Relaxed structures: amorphous SiO2/HfO2 with an oxide layer of 75% Sc and 25% Dy

Each slab has the added oxide between SiO2 below and HfO2 above. Learned potentials melted, quenched and relaxed it. DFT then relaxed only its middle, for up to 12 steps.

A slab (Dy2Hf24O108Sc6Si24), relaxed in r2SCAN:
164
Lattice="10.5 0 0 0 10.5 0 0 0 29" pbc="T T F"
O 4.413 2.258 5.351
O 3.94 5.146 5.402
O 2.058 3.404 5.54
O 4.41 7.723 5.656
O 5.436 10.142 5.743
O 2.868 0.084 5.812
O 1.858 6.798 5.811
Si 3.628 3.621 5.885
O 9.622 7.086 5.859
O 0.536 1.276 6.049
O 7.02 7.79 6.017
Si 4.308 0.776 6.1
Si 3.434 6.524 6.137
O 0.703 9.109 6.23
Si 5.616 8.594 6.306
O 10.113 3.799 6.381
Si 0.883 2.815 6.469
O 7.891 5.193 6.49
Si 0.564 7.515 6.487
Si 1.424 10.497 6.549
Si 8.194 6.815 6.611
O 8.135 2.381 7.202
Si 8.693 3.921 7.154
O 3.928 3.719 7.474
O 4.317 1.161 7.692
O 3.536 6.479 7.747
O 5.439 8.671 7.923
O 1.507 2.741 7.986
O 0.491 7.145 8.084
O 1.609 0.13 8.171
O 6.822 0.281 8.22
O 8.406 7.182 8.191
Si 4.563 2.6 8.429
Si 7.302 1.797 8.486
O 6.127 2.892 8.527
O 8.848 4.271 8.715
Si 1.221 1.483 8.973
Si 9.74 7.282 9.13
Si 6.03 9.64 9.074
O 10.151 1.377 9.285
Si 3.514 6.608 9.387
O 3.942 8.077 9.907
O 7.064 8.737 9.922
O 9.773 8.661 9.941
O 7.822 1.902 10.007
O 4.059 2.83 9.957
O 4.433 5.513 10.073
O 2.039 6.605 10.106
O 5.026 10.244 10.235
O 1.574 4.119 10.269
O 10.051 6.069 10.291
O 1.946 1.591 10.421
Sc 8.424 4.711 10.514
Si 9.288 1.615 10.621
Si 2.639 3.016 10.783
Si 1.097 5.569 10.858
O 7.122 6.249 10.997
Si 4.356 9.016 11.137
Si 7.005 7.841 11.277
O 9.727 2.951 11.43
O 9.223 0.282 11.512
Si 9.583 9.199 11.474
Dy 5.358 4.373 11.567
O 7.435 3.833 12.023
O 5.576 8.266 11.983
O 8.337 8.347 12.113
O 3.167 9.426 12.132
O 3.196 3.408 12.245
O 0.501 9.046 12.176
O 1.026 5.438 12.445
Si 1.829 9.246 13.095
Hf 9.066 3.467 13.333
O 5.211 4.891 13.634
Sc 2.17 4.346 13.796
O 1.93 7.86 13.91
O 1.683 0.057 14.035
O 0.441 3.305 14.067
O 8.481 1.931 14.24
O 8.003 4.964 14.406
Si 6.361 4.953 14.727
Dy 1.132 1.613 15.313
O 2.73 5.742 15.286
O 9.808 7.797 15.262
O 6.303 6.454 15.412
O 2.654 3.157 15.506
Hf 1.163 7.223 15.655
Sc 7.39 1.999 15.851
O 6.209 3.765 15.863
Hf 8.466 6.552 15.928
Sc 4.337 7.08 15.869
O 10.146 5.406 16.234
O 2.744 8.432 16.212
O 6.78 0.307 16.378
Hf 2.824 4.434 17.066
O 8.84 2.488 17.204
O 7.812 7.846 17.324
O 1.548 0.781 17.385
O 4.485 5.725 17.411
O 4.922 8.221 17.396
O 1.654 6.181 17.497
O 7.99 5.265 17.678
O 4.599 0.202 17.765
O 0.733 8.801 17.809
Hf 6.53 9.457 17.824
Hf 2.869 9.667 17.751
O 1.252 3.461 17.93
Hf 9.802 4.28 17.93
Sc 6.057 4.39 17.92
O 8.618 10.159 18.073
O 4.132 3.227 18.182
Si 9.939 9.391 18.628
O 6.639 2.683 18.773
Hf 8.295 1.539 19.03
Hf 4.829 1.599 19.129
Hf 1.183 1.788 19.127
Sc 7.943 6.881 19.187
Hf 1.228 7.027 19.22
Hf 4.637 7.006 19.173
O 2.934 8.315 19.244
O 9.853 2.757 19.477
O 10.098 5.559 19.492
O 6.363 8.133 19.492
O 9.708 8.094 19.541
O 10.334 0.216 19.576
O 6.526 0.329 19.556
O 2.912 0.724 19.623
O 6.22 5.561 19.582
O 2.928 5.752 19.688
O 1.205 1.542 21.275
O 4.706 1.54 21.273
O 8.207 1.54 21.273
O 1.205 6.793 21.283
O 4.705 6.791 21.277
O 8.21 6.789 21.28
O 1.208 4.267 21.475
O 4.706 4.266 21.474
O 8.209 4.264 21.473
O 1.208 9.515 21.472
O 4.708 9.514 21.47
O 8.212 9.513 21.473
Hf 2.958 0.129 21.758
Hf 6.46 0.128 21.757
Hf 9.959 0.129 21.759
Hf 2.957 5.381 21.766
Hf 6.459 5.378 21.764
Hf 9.958 5.381 21.767
Hf 1.207 2.793 22.861
Hf 4.707 2.791 22.859
Hf 8.208 2.791 22.859
Hf 1.208 8.045 22.865
Hf 4.708 8.044 22.861
Hf 8.21 8.043 22.863
O 2.96 1.498 23.229
O 6.458 1.499 23.227
O 9.955 1.497 23.232
O 2.963 6.75 23.237
O 9.956 6.748 23.241
O 6.455 6.75 23.232
O 2.957 3.939 23.289
O 6.458 3.939 23.287
O 9.958 3.938 23.289
O 2.957 9.191 23.285
O 6.46 9.191 23.284
O 9.96 9.19 23.288

A slab (Dy2Hf24O108Sc6Si24), relaxed in r2SCAN:
164
Lattice="10.5 0 0 0 10.5 0 0 0 29" pbc="T T F"
O 0.461 9.756 5.27
O 0.655 1.933 5.375
O 9.621 7.134 5.465
O 3.019 0.403 5.703
O 9.746 4.379 5.769
Si 1.363 0.512 5.879
Si 9.87 8.713 5.963
O 8.379 9.39 5.953
Si 10.28 2.947 6.36
Si 9.252 5.818 6.413
O 5.738 10.232 6.383
O 7.651 5.815 6.818
O 3.642 8.702 6.821
Si 4.124 10.233 6.76
O 8.962 2.128 6.898
O 4.944 6.432 6.896
Si 7.14 9.61 7.01
O 2.16 6.698 7.359
O 0.056 8.493 7.416
O 1.25 0.537 7.496
Si 3.674 7.267 7.531
Si 6.43 6.566 7.611
O 0.745 3.134 7.676
O 6.796 8.162 7.674
O 10.139 5.967 7.769
Si 0.728 7.141 8.012
O 7.773 0.113 8.124
O 4.055 0.388 8.254
Si 8.644 1.46 8.35
Si 0.999 1.764 8.532
O 6.143 5.999 9.133
O 3.961 7.389 9.127
O 10.073 1.353 9.158
O 2.262 1.908 9.491
O 7.798 2.275 9.486
O 0.797 7.433 9.594
Si 3.461 0.826 9.72
Si 4.936 6.48 10.101
O 4.695 1.53 10.474
O 3.94 5.275 10.555
O 2.786 10.22 10.731
O 8.47 0.057 10.796
O 10.001 5.361 10.779
Si 8.126 1.613 10.941
Si 0.29 6.728 10.946
O 5.609 7.137 11.436
O 0.244 10.009 11.556
O 1.894 3.778 11.671
Si 2.797 5.087 11.672
O 1.744 6.34 11.715
O 7.969 8.352 11.672
O 9.226 2.396 11.845
Si 9.153 9.53 11.908
Si 5.265 1.723 11.978
O 6.878 1.708 11.963
Si 1.773 10.023 12.017
Sc 10.445 3.951 12.081
O 10.24 7.73 12.112
O 4.953 3.254 12.444
Si 6.866 7.506 12.46
O 2.307 8.767 12.925
O 4.705 0.618 12.961
O 1.929 0.755 13.118
O 3.512 5.308 13.16
O 7.465 6.207 13.26
O 8.848 10.224 13.384
O 9.957 5.296 13.641
O 6.221 8.46 13.619
Si 4.242 3.945 13.688
Dy 0.965 7.075 13.777
Sc 8.686 1.746 13.859
Dy 4.266 9.372 13.921
O 0.264 2.684 13.981
O 3.004 2.938 14.133
Si 1.701 1.934 14.159
O 7.801 3.733 14.169
Si 8.406 5.267 14.223
O 7.073 1.1 14.85
O 5.059 4.144 15.05
Sc 7.316 9.586 15.075
O 9.011 8.56 15.496
O 1.164 8.152 15.596
O 1.68 1.659 15.775
O 8.541 5.624 15.796
O 5.269 9.647 15.77
Hf 6.747 2.885 15.895
O 8.863 2.246 16.059
O 1.733 4.598 16.094
Sc 0.116 3.243 16.159
Sc 3.373 3.19 16.247
O 4.999 1.942 16.277
Si 10.319 8.513 16.388
O 7.282 9.856 17.339
O 10.476 9.889 17.341
Hf 5.297 0.247 17.406
O 6.828 4.369 17.504
O 10.202 7.33 17.577
O 3.357 9.987 17.718
O 6.964 1.788 17.801
O 3.654 4.565 17.755
O 10.344 4.659 17.756
O 6.904 7.041 17.841
O 3.409 7.073 17.82
O 0.044 1.977 17.885
O 3.101 2.071 17.885
Hf 1.856 5.648 17.886
Hf 8.508 5.741 17.853
Hf 8.727 0.728 17.99
Hf 1.712 0.633 18.13
Sc 5.198 5.877 18.224
Hf 3.47 8.5 19.224
Hf 7.021 8.465 19.248
O 5.329 9.564 19.157
Hf 6.835 3.174 19.341
Hf 3.56 3.235 19.43
Hf 10.397 3.329 19.408
O 1.728 4.333 19.424
O 8.554 4.357 19.44
Hf 10.435 8.388 19.387
O 8.771 9.658 19.381
O 1.605 9.583 19.463
O 8.699 1.826 19.733
O 5.268 4.428 19.653
O 1.541 7.021 19.672
O 8.728 7.06 19.726
O 5.145 1.872 19.765
O 5.157 7.16 19.804
O 1.62 1.777 19.855
O 3.411 2.972 21.44
O 6.912 2.973 21.44
O 10.414 2.971 21.442
O 3.414 8.222 21.438
O 6.916 8.224 21.437
O 10.416 8.224 21.436
O 3.413 0.445 21.633
O 6.915 0.447 21.634
O 10.413 0.444 21.636
O 3.414 5.696 21.635
O 6.911 5.695 21.635
O 10.41 5.695 21.637
Hf 1.663 1.559 21.924
Hf 5.164 1.56 21.922
Hf 8.665 1.56 21.925
Hf 1.662 6.809 21.92
Hf 5.163 6.811 21.921
Hf 8.661 6.809 21.922
Hf 3.412 4.223 23.025
Hf 6.91 4.223 23.024
Hf 10.412 4.223 23.026
Hf 3.413 9.473 23.022
Hf 6.914 9.474 23.022
Hf 10.413 9.471 23.023
O 1.664 0.118 23.45
O 5.162 0.119 23.447
O 1.663 2.927 23.397
O 5.162 2.927 23.395
O 8.664 2.928 23.397
O 1.662 5.369 23.448
O 5.162 5.369 23.449
O 1.662 8.178 23.391
O 5.165 8.179 23.392
O 8.663 8.178 23.393
O 8.662 0.12 23.451
O 8.659 5.369 23.451

A slab (Dy2Hf24O108Sc6Si24), relaxed in r2SCAN:
164
Lattice="10.5 0 0 0 10.5 0 0 0 29" pbc="T T F"
O 3.448 8.718 5.198
O 6.03 9.548 5.328
O 0.634 7.739 5.353
O 8.596 8.468 5.686
O 4.009 0.845 5.794
Si 2.166 7.961 5.924
Si 4.506 9.771 5.909
O 7.993 0.663 5.959
O 9.42 3.087 6.078
Si 7.485 9.611 6.101
O 9.349 5.873 6.17
O 2.666 6.396 6.15
Si 9.773 7.464 6.242
O 10.472 0.589 6.344
O 3.148 3.468 6.262
Si 9.185 1.55 6.638
Si 3.411 1.947 6.857
Si 9.834 4.478 6.883
Si 2.521 4.906 6.858
O 0.948 4.583 7.032
O 1.863 9.152 7.038
Si 1.078 0.036 7.4
O 2.069 1.305 7.515
O 4.611 9.432 7.507
O 7.209 9.273 7.664
O 10.144 7.732 7.819
O 8.902 1.745 8.238
O 4.399 2.02 8.154
O 3.348 5.159 8.215
O 9.188 4.302 8.372
Si 5.838 8.989 8.461
O 0.243 10.16 8.739
O 5.655 7.423 8.85
Si 9.985 8.65 9.187
Si 9.063 2.984 9.293
O 5.402 3.729 9.609
Si 4.306 2.551 9.67
Si 3.059 5.001 9.787
O 7.295 5.581 9.832
O 8.377 8.095 9.761
O 5.959 9.895 9.807
Si 6.962 7.144 9.925
O 1.6 5.655 9.98
O 2.979 3.385 10.089
O 7.721 3 10.173
O 0.455 8.038 10.317
O 10.232 3.184 10.429
Si 6.677 4.207 10.401
O 4.124 5.823 10.664
O 4.592 1.379 10.752
Si 1.004 6.707 11.058
Si 5.171 10.418 11.127
O 6.427 7.562 11.398
O 9.288 10.088 11.371
O 10.213 5.829 11.578
Si 10.223 4.2 11.724
O 4.219 9.285 11.707
O 6.36 4.328 11.984
Hf 4.172 7.252 12.004
Sc 7.895 9.004 12.045
O 2.138 7.114 12.126
O 6.399 0.146 12.303
O 2.118 0.649 12.392
Sc 0.149 0.309 12.571
O 1.059 3.856 12.591
O 8.88 3.902 12.573
Si 7.388 3.918 13.149
Si 2.941 0.76 13.736
Si 6.126 0.98 13.729
O 4.53 1.118 13.707
O 6.95 2.405 13.715
O 4.598 6.42 13.662
O 10.297 1.908 13.82
O 0.259 9.45 13.937
Si 0.943 2.995 13.963
O 7.974 8.715 13.967
O 2.381 2.216 14.409
O 7.294 4.8 14.477
O 2.688 10.046 14.804
O 6.621 0.368 15.138
O 0.985 4.054 15.229
Sc 5.595 5.889 15.249
Si 1.14 9.55 15.268
Dy 1.999 6.11 15.83
Hf 7.515 9.132 15.787
O 1.072 8.076 16.024
Dy 7.356 3.158 16.099
O 5.327 3.998 16.099
O 0.652 0.289 16.204
O 6.497 7.49 16.162
O 3.975 6.783 16.272
Sc 2.293 2.861 16.401
O 2.861 4.584 17.294
O 8.937 9.283 17.259
O 8.174 4.825 17.402
O 8.878 2.211 17.601
O 3.622 2.051 17.703
O 0.641 5.81 17.688
O 6.307 9.506 17.698
O 6.191 2.18 17.83
O 0.952 2.407 17.773
Hf 5.008 7.657 17.752
O 3.777 9.332 17.814
Hf 10.248 0.566 17.984
Sc 10.342 7.695 17.968
Hf 4.82 3.893 18.098
Sc 9.957 3.979 18.149
O 5.691 5.718 18.115
Hf 4.855 0.479 18.291
O 0.867 9.345 18.339
O 3.392 7.172 19.062
O 8.62 7.333 19.069
Hf 7.425 5.588 19.206
Hf 2.103 5.569 19.273
Hf 7.586 9.125 19.289
O 8.648 0.369 19.397
Hf 2.238 2.213 19.436
Hf 7.601 2.185 19.374
Hf 2.448 9.001 19.396
O 3.428 3.955 19.638
O 3.38 0.447 19.686
O 8.681 3.933 19.692
O 6.124 7.663 19.695
O 6.133 0.478 19.833
O 0.752 0.829 19.791
O 6.156 3.857 19.757
O 0.852 3.976 19.781
O 0.963 7.354 19.801
O 2.032 2.227 21.446
O 7.282 2.217 21.447
O 2.035 5.715 21.441
O 7.284 5.719 21.444
O 2.034 9.218 21.445
O 7.285 9.213 21.447
O 4.757 2.216 21.64
O 10.005 2.221 21.637
O 4.759 5.716 21.637
O 10.008 5.719 21.634
O 4.759 9.216 21.637
O 10.01 9.222 21.64
Hf 0.623 0.472 21.93
Hf 5.873 0.466 21.931
Hf 0.626 3.97 21.927
Hf 5.874 3.968 21.93
Hf 0.626 7.468 21.925
Hf 5.877 7.466 21.93
Hf 3.289 2.218 23.029
Hf 8.539 2.219 23.03
Hf 3.29 5.716 23.026
Hf 8.542 5.717 23.027
Hf 3.29 9.215 23.028
Hf 8.54 9.216 23.029
O 1.996 0.474 23.399
O 7.246 0.467 23.4
O 1.997 3.974 23.403
O 7.248 3.971 23.4
O 1.998 7.467 23.397
O 7.249 7.468 23.404
O 9.69 7.467 23.45
O 4.436 0.465 23.453
O 9.687 0.47 23.455
O 4.439 3.967 23.454
O 9.69 3.969 23.453
O 4.439 7.466 23.454

A slab (Dy2Hf24O108Sc6Si24), relaxed in r2SCAN:
164
Lattice="10.5 0 0 0 10.5 0 0 0 29" pbc="T T F"
O 6.463 9.793 5.324
O 0.962 0.732 5.378
O 8.982 10.395 5.385
O 3.79 0.089 5.606
O 9.45 2.54 5.626
O 8.366 7.775 5.562
O 7.145 3.904 5.705
O 9.337 5.275 5.935
Si 7.912 9.303 5.903
Si 9.97 1.032 5.985
O 4.889 5.607 6.008
O 4.597 8.189 6.052
Si 2.286 0.317 6.242
O 4.737 3.018 6.248
Si 5.062 9.721 6.162
Si 8.681 3.822 6.273
Si 5.747 4.28 6.44
Si 9.066 6.73 6.617
Si 4.341 6.861 6.913
O 0.046 7.358 6.947
O 1.889 9.407 6.953
O 2.49 1.681 7.115
O 2.732 6.909 7.258
Si 3.699 2.698 7.438
Si 1.471 7.931 7.511
O 7.829 9.237 7.537
O 9.979 0.842 7.601
O 5.452 10.163 7.701
O 8.748 3.639 7.893
O 8.011 6.479 7.877
O 3.157 4.156 7.978
O 6.177 4.528 7.991
O 5.326 6.929 8.223
O 0.675 4.201 8.617
Si 6.609 5.971 8.597
Si 6.807 9.943 8.591
O 4.516 2.015 8.657
Si 9.739 3.73 9.119
O 1.249 8.144 9.094
Si 10.297 0.765 9.18
O 7.376 0.745 9.324
Si 2.14 4.127 9.309
O 1.392 0.38 9.431
O 9.781 2.22 9.837
O 6.263 8.918 9.8
O 9.872 9.909 10.049
O 2.607 2.794 10.105
O 9.308 4.885 10.12
Si 0.993 9.4 10.087
Si 4.153 2.28 10.188
O 6.795 5.965 10.17
O 2.008 5.064 10.703
O 4.252 0.866 10.913
O 5.239 3.247 10.911
Dy 7.47 1.948 11.1
Si 5.831 8.255 11.203
O 4.779 6.976 11.395
O 1.716 8.943 11.432
Sc 5.831 5.063 11.644
Si 8.998 4.949 11.704
O 7.684 4.028 11.859
O 4.721 9.221 12.063
Si 1.531 4.476 12.195
O 7.103 8.353 12.176
O 10.372 4.275 12.337
Sc 3.06 7.872 12.302
Si 4.702 0.335 12.35
O 8.954 6.384 12.37
O 6.223 0.878 12.682
O 8.907 1.608 12.826
O 1.886 3.083 12.867
O 1.998 5.768 13.19
O 3.587 0.576 13.433
Hf 8.455 7.904 13.501
O 5.842 5.333 13.601
Sc 0.075 2.665 13.94
O 10.286 8.653 13.882
O 2.552 8.585 14.115
Hf 7.671 0.964 14.242
O 8.126 4.213 14.63
Si 6.954 5.341 14.751
Si 1.071 8.397 14.81
O 7.761 9.565 14.771
Si 1.705 5.547 14.854
O 7.54 6.872 14.897
O 0.799 4.227 15.097
Hf 2.981 0.199 15.236
O 1.269 1.558 15.371
O 0.973 6.878 15.376
O 6.454 1.829 15.547
O 9.129 1.864 15.477
O 3.783 2.013 15.668
O 3.037 5.176 15.694
O 1.196 9.545 15.959
O 4.805 10.038 15.966
O 6.377 4.85 16.238
Sc 2.318 3.205 16.274
Hf 7.807 3.268 16.435
Sc 10.406 0.509 16.658
Hf 7.178 8.966 16.682
Hf 5.133 1.487 17.091
Dy 4.583 5.759 17.238
O 8.507 0.007 17.346
O 5.74 7.692 17.254
O 8.502 7.744 17.354
O 9.21 4.088 17.478
O 3.13 7.421 17.595
O 3.314 0.418 17.662
O 3.989 3.582 17.701
Sc 4.341 9.027 17.806
O 6.803 2.279 18.053
O 1.309 3.141 18.149
O 6.091 10.251 18.212
O 0.532 0.52 18.47
O 0.515 8.061 18.88
Hf 7.817 0.659 19.121
Hf 9.187 7.561 19.134
Hf 10.065 3.963 19.157
Hf 2.233 0.412 19.329
Hf 2.789 3.907 19.306
O 1.214 5.335 19.338
Hf 2.175 7.164 19.311
O 3.763 5.687 19.639
O 9.058 2.206 19.743
O 3.239 9.119 19.688
O 9.07 5.639 19.779
O 8.619 9.339 19.809
O 3.352 2.046 19.852
O 2.279 0.42 21.436
O 7.532 0.426 21.422
O 2.279 3.909 21.443
O 7.532 3.921 21.422
O 2.281 7.408 21.436
O 7.534 7.419 21.42
O 4.802 0.422 21.62
O 10.056 0.422 21.632
O 4.804 3.92 21.625
O 10.057 3.92 21.635
O 4.805 7.418 21.616
O 10.06 7.422 21.627
Hf 3.684 2.17 21.922
Hf 8.941 2.172 21.914
Hf 3.687 5.668 21.921
Hf 8.942 5.672 21.91
Hf 3.689 9.168 21.913
Hf 8.944 9.171 21.911
Hf 1.024 0.418 23.023
Hf 6.272 0.422 23.005
Hf 1.022 3.917 23.027
Hf 6.276 3.922 23.007
Hf 1.024 7.417 23.021
Hf 6.275 7.421 23.002
O 2.315 2.162 23.4
O 5.124 2.171 23.441
O 7.563 2.175 23.379
O 2.314 5.666 23.395
O 5.124 5.675 23.441
O 7.564 5.675 23.374
O 10.371 5.672 23.447
O 2.316 9.163 23.384
O 5.124 9.171 23.435
O 7.563 9.172 23.372
O 10.373 9.169 23.448
O 10.372 2.169 23.451

A slab (Dy2Hf24O108Sc6Si24), relaxed in r2SCAN:
164
Lattice="10.5 0 0 0 10.5 0 0 0 29" pbc="T T F"
O 3.967 4.629 5.199
O 3.258 1.998 5.434
O 1.226 3.705 5.49
O 4.621 7.228 5.532
Si 2.859 3.557 5.794
O 6.643 5.344 5.862
Si 5.016 5.669 5.946
O 9.304 4.615 6.242
O 6.356 9.007 6.196
O 9.648 1.973 6.262
O 8.404 7.239 6.3
O 3.869 9.921 6.251
O 8.76 9.915 6.423
Si 10.417 3.417 6.473
Si 4.815 8.59 6.466
Si 8.084 5.656 6.627
Si 3.644 0.997 6.681
Si 7.81 8.662 6.828
Si 8.967 0.831 7.211
O 5.014 1.647 7.269
O 2.965 3.715 7.405
O 4.716 5.544 7.524
O 2.458 1.23 7.823
O 7.546 1.38 7.769
O 0.539 3.223 7.991
O 4.599 8.04 7.995
O 2.336 6.853 8.179
O 8.011 5.58 8.255
Si 6.07 1.26 8.416
Si 2.073 2.758 8.357
Si 3.93 6.607 8.421
O 9.85 0.458 8.505
O 7.625 8.585 8.461
O 5.637 10.237 8.785
O 10.43 6.488 8.979
O 0.984 8.976 9.071
Si 1.265 7.389 9.264
Si 9.012 5.859 9.476
Si 6.892 9.397 9.624
O 6.022 2.196 9.713
Si 10.027 9.919 9.741
O 2.461 3.102 9.871
O 4.256 6.215 9.941
O 8.352 9.918 10.235
O 9.223 4.456 10.256
O 8.261 6.841 10.542
O 1.966 7.149 10.727
O 6.064 8.657 10.791
Si 5.944 2.46 11.297
Si 3.345 6.461 11.26
O 0.051 10.098 11.272
Si 2.954 3.46 11.373
O 4.489 3.069 11.61
O 7.143 3.465 11.683
Si 8.668 3.999 11.711
O 2.872 5.015 11.811
Si 8.48 6.882 12.149
O 6.057 1.107 12.159
O 9.671 2.839 12.208
O 1.956 2.569 12.299
O 4.385 7.234 12.284
Si 5.717 8.195 12.292
O 9.806 7.771 12.372
Si 0.279 9.083 12.569
O 8.629 5.346 12.652
O 1.877 8.979 12.694
O 7.104 7.46 12.902
Si 0.543 2.925 13.09
O 5.428 9.421 13.297
Si 5.713 0.514 13.647
O 0.605 4.388 13.684
Dy 2.24 0.148 14.014
O 10.457 9.573 14.109
O 4.285 1.093 14.231
O 0.562 1.727 14.172
O 6.899 0.841 14.668
O 1.948 6.665 15.339
Sc 0.549 5.287 15.386
O 9.58 6.839 15.354
Sc 0.588 8.147 15.451
Dy 7.335 7.211 15.705
O 2.488 9.124 15.651
O 5.503 6.006 15.758
O 5.718 3.178 15.897
Sc 3.919 2.205 16.02
Sc 7.46 2.188 16.032
Sc 3.841 7.358 15.994
O 2.21 1.079 16.13
Sc 0.541 2.235 16.141
O 9.246 3.352 16.101
O 1.962 3.748 16.1
O 5.623 8.634 16.071
Hf 5.623 4.748 17.315
O 4.283 0.611 17.421
O 7.572 5.731 17.41
O 7.545 0.53 17.534
O 0.179 0.564 17.535
O 3.687 5.865 17.539
Hf 2.272 10.018 17.49
O 0.417 5.596 17.619
O 0.43 8.54 17.586
O 7.637 8.394 17.714
O 3.982 3.278 17.835
O 3.792 8.528 17.845
Hf 5.726 9.598 17.839
O 7.325 3.24 17.887
O 0.447 3.136 18.048
Hf 2.177 4.402 18.105
Hf 9.146 4.351 18.061
Hf 9.189 9.762 18.184
O 5.669 5.889 19.146
O 2.263 0.673 19.203
Hf 7.41 6.961 19.246
Hf 0.474 7.079 19.23
Hf 4.096 1.816 19.319
Hf 3.842 7.076 19.303
Hf 0.474 1.69 19.39
Hf 7.35 1.817 19.353
O 5.739 0.551 19.452
O 2.141 5.871 19.543
O 9.159 5.901 19.45
O 9.17 0.607 19.632
O 5.73 8.382 19.613
O 9.13 3.146 19.749
O 9.27 8.426 19.728
O 5.683 3.049 19.845
O 2.249 3.127 19.778
O 2.11 8.359 19.756
O 0.437 1.973 21.413
O 3.941 1.973 21.418
O 7.438 1.975 21.416
O 0.439 7.222 21.414
O 3.941 7.223 21.416
O 7.434 7.224 21.418
O 0.44 4.498 21.609
O 3.942 4.5 21.609
O 7.435 4.501 21.61
O 3.942 9.75 21.61
O 0.439 9.75 21.609
O 7.437 9.752 21.608
Hf 2.191 3.384 21.896
Hf 5.689 3.383 21.901
Hf 9.188 3.384 21.898
Hf 2.189 8.636 21.895
Hf 5.689 8.633 21.899
Hf 9.188 8.635 21.898
Hf 0.44 0.722 22.998
Hf 3.942 0.719 23.001
Hf 7.44 0.721 23
Hf 0.44 5.97 22.997
Hf 3.941 5.97 23
Hf 7.438 5.969 23.002
O 2.185 2.015 23.37
O 5.693 2.014 23.376
O 9.191 2.014 23.373
O 2.192 4.822 23.424
O 5.687 4.819 23.431
O 9.188 4.82 23.424
O 2.186 7.264 23.367
O 5.689 7.263 23.374
O 9.191 7.261 23.368
O 2.192 10.074 23.422
O 5.69 10.071 23.427
O 9.188 10.072 23.424

A slab (Dy2Hf24O108Sc6Si24), relaxed in r2SCAN:
164
Lattice="10.5 0 0 0 10.5 0 0 0 29" pbc="T T F"
O 2.502 4.258 5.122
O 5.231 5.897 5.345
O 10.445 3.09 5.541
Si 3.899 4.96 5.772
O 7.493 2.953 5.966
O 7.966 6.501 6.001
Si 1.437 3.488 6.136
O 4.702 3.563 6.1
Si 9.06 3.06 6.481
Si 6.396 6.218 6.489
O 0.376 6.528 6.514
O 3.147 6.063 6.745
O 2.119 2.193 6.8
Si 6.14 3.351 6.849
Si 9.309 6.097 6.884
O 9.16 4.525 7.126
O 5.918 7.503 7.344
O 6.425 4.864 7.426
Si 1.668 5.991 7.435
O 9.197 1.808 7.515
O 1.319 4.409 7.495
O 5.834 2.175 7.918
O 5.696 10.062 8.083
O 3.481 0.656 8.164
O 9.209 6.753 8.332
Si 2.323 1.757 8.352
Si 6.169 8.598 8.504
Si 5.029 0.92 8.583
O 7.749 8.847 8.695
O 0.892 1.212 8.874
O 1.892 6.64 8.915
Si 9.854 1.72 8.997
O 2.99 2.723 9.499
Si 8.581 7.666 9.46
O 9.22 0.494 9.833
O 9.817 3.073 9.935
O 5.434 8.049 9.867
O 5.057 1.184 10.184
O 7.569 6.671 10.281
O 9.611 8.423 10.422
Si 1.683 6.297 10.478
Si 4.079 2.366 10.682
O 0.339 5.414 10.724
O 3.087 5.536 10.687
O 4.94 3.72 10.943
Si 9.836 9.968 10.932
Si 6.25 7.253 11.024
Si 10.365 3.928 11.229
O 0.944 10.058 11.189
O 1.678 7.548 11.483
Si 4.218 4.984 11.644
O 1.231 3.3 11.818
O 5.386 6.107 11.877
O 3.379 1.995 12.101
Si 1.778 9.023 12.133
O 3.345 9.525 12.105
O 6.723 8.16 12.233
O 9.107 10.261 12.318
O 9.293 3.946 12.448
Si 2.461 3.134 12.848
O 3.41 4.479 12.971
O 5.679 0.061 13.156
Sc 7.524 9.746 13.24
Si 4.372 9.612 13.344
O 1.28 9.122 13.668
O 7.648 5.356 13.93
Si 8.79 4.24 14.003
Sc 6.341 6.772 13.99
O 4.621 8.125 13.967
O 1.878 2.605 14.231
O 7.565 8.244 14.559
O 8.103 2.905 14.72
O 3.778 10.427 14.662
Dy 1.615 0.447 14.812
O 10.067 4.554 14.981
O 7.641 0.465 15.051
Sc 5.497 1.108 15.092
O 4.546 2.861 15.154
O 10.26 1.59 15.473
Si 8.63 1.65 15.641
Sc 0.82 3.364 15.883
O 5.627 6.533 15.989
Dy 4.12 8.295 16.114
O 9.239 7.148 16.409
Hf 7.76 8.715 16.416
O 2.067 9.427 16.428
O 2.583 4.23 16.476
Sc 0.353 8.272 16.547
O 5.83 9.589 16.48
Si 3.772 2.83 16.584
O 9.475 9.751 16.57
O 2.457 1.733 16.774
O 4.924 1.484 17.039
O 8.402 1.715 17.266
Hf 5.829 5.819 17.85
Sc 9.269 5.806 17.862
O 3.82 6.596 17.934
O 0.88 6.707 17.853
O 7.258 7.296 17.874
O 4.368 3.813 17.953
O 0.334 4.14 17.98
O 7.49 4.599 18.073
Hf 2.255 0.02 18.242
Hf 2.271 5.256 18.24
O 3.977 9.225 18.21
Hf 5.551 0.117 18.373
O 0.499 9.271 18.377
O 7.521 9.801 18.402
Hf 9.394 0.257 18.511
O 0.744 1.276 18.779
O 3.662 1.053 19.281
O 6.119 1.785 19.462
O 9.255 6.987 19.543
Hf 7.548 3.222 19.606
Hf 0.283 3.006 19.697
O 5.725 6.873 19.704
Hf 7.486 8.183 19.73
O 9.052 1.827 19.786
Hf 4.318 2.837 19.758
Hf 0.59 7.874 19.801
Hf 3.954 7.89 19.768
O 2.307 3.882 19.896
O 2.27 6.683 19.999
O 5.8 4.205 20.229
O 9.277 4.295 20.204
O 2.26 9.339 20.163
O 5.705 9.407 20.186
O 9.248 9.471 20.22
O 0.516 3.019 21.836
O 4.014 3.019 21.836
O 7.516 3.021 21.835
O 0.517 8.269 21.838
O 4.015 8.269 21.839
O 7.519 8.27 21.838
O 0.52 0.295 22.032
O 4.019 0.295 22.032
O 7.52 0.296 22.029
O 0.522 5.546 22.032
O 4.021 5.545 22.032
O 7.521 5.548 22.03
Hf 2.27 4.431 22.322
Hf 5.771 4.432 22.319
Hf 9.271 4.433 22.32
Hf 2.269 9.681 22.323
Hf 5.77 9.683 22.321
Hf 9.27 9.682 22.322
Hf 0.52 1.768 23.42
Hf 4.021 1.768 23.42
Hf 7.521 1.768 23.418
Hf 0.522 7.017 23.422
Hf 4.022 7.016 23.422
Hf 7.522 7.017 23.421
O 2.271 0.62 23.846
O 5.772 0.621 23.845
O 9.27 0.62 23.845
O 2.267 3.061 23.795
O 5.768 3.062 23.791
O 9.267 3.062 23.791
O 2.273 5.869 23.847
O 5.773 5.87 23.846
O 9.271 5.871 23.845
O 2.267 8.311 23.797
O 5.768 8.312 23.794
O 9.27 8.312 23.795
